Relaxed structures from a DFT study of a free-standing (110) film of 10 cation layers cut from polar orthorhombic (Pca21) ZrO2; polar axis c, bare

They can include metastable forms, forms that only their symmetry keeps from distorting, and reference structures, such as a clean host or a free molecule. Many lattices were held, and may come from another functional. Learned potentials proposed many of the starting structures, and made any amorphous part.

A film (40 O and 20 Zr atoms), relaxed in r2SCAN+rVV10:
60
Lattice="5.0847 0 0 0 7.3097 0 0 0 30.8" pbc="T T F"
O 2.885 0.87 7.042
O 0.032 5.261 7.01
O 2.485 5.377 7.211
Zr 1.222 3.674 7.445
Zr 1.318 7.053 7.479
O 0.382 1.76 7.55
O 3.028 3.27 8.356
Zr 3.765 1.426 8.801
Zr 3.788 5.249 8.778
O 5.058 6.942 9.109
O 0.486 4.066 9.224
O 2.496 7.017 9.234
O 5.062 1.774 10.61
O 3.075 4.661 10.654
O 2.515 1.882 10.753
Zr 1.22 0.067 10.92
Zr 1.265 3.55 11.076
O 0.536 5.539 11.512
O 3.078 7.05 11.981
Zr 3.786 1.705 12.456
Zr 3.788 5.244 12.587
O 0.537 0.634 12.838
O 5.069 3.384 12.76
O 2.526 3.519 12.867
O 3.092 1.147 14.307
O 5.068 5.566 14.281
O 2.526 5.694 14.408
Zr 1.245 3.847 14.557
Zr 1.253 0.066 14.672
O 0.558 2.035 15.181
O 3.101 3.544 15.615
Zr 3.794 5.513 16.125
Zr 3.787 1.73 16.24
O 5.068 7.194 16.389
O 2.525 0.014 16.517
O 0.549 4.432 16.491
O 5.067 2.061 17.931
O 2.525 2.196 18.037
O 3.077 4.947 17.959
Zr 1.245 0.335 18.21
Zr 1.243 3.876 18.341
O 0.532 5.84 18.814
O 3.078 0.042 19.284
Zr 3.806 2.032 19.721
Zr 3.762 5.515 19.878
O 5.056 3.698 20.043
O 0.53 0.918 20.144
O 2.519 3.807 20.188
O 3.027 1.514 21.572
O 5.037 5.874 21.563
O 2.514 5.948 21.689
Zr 1.245 0.332 22.017
Zr 1.221 4.154 21.998
O 0.483 2.31 22.44
O 2.927 3.821 23.244
Zr 3.859 5.839 23.32
Zr 3.762 1.905 23.351
O 5.027 0.204 23.585
O 2.574 0.319 23.79
O 0.344 4.714 23.756
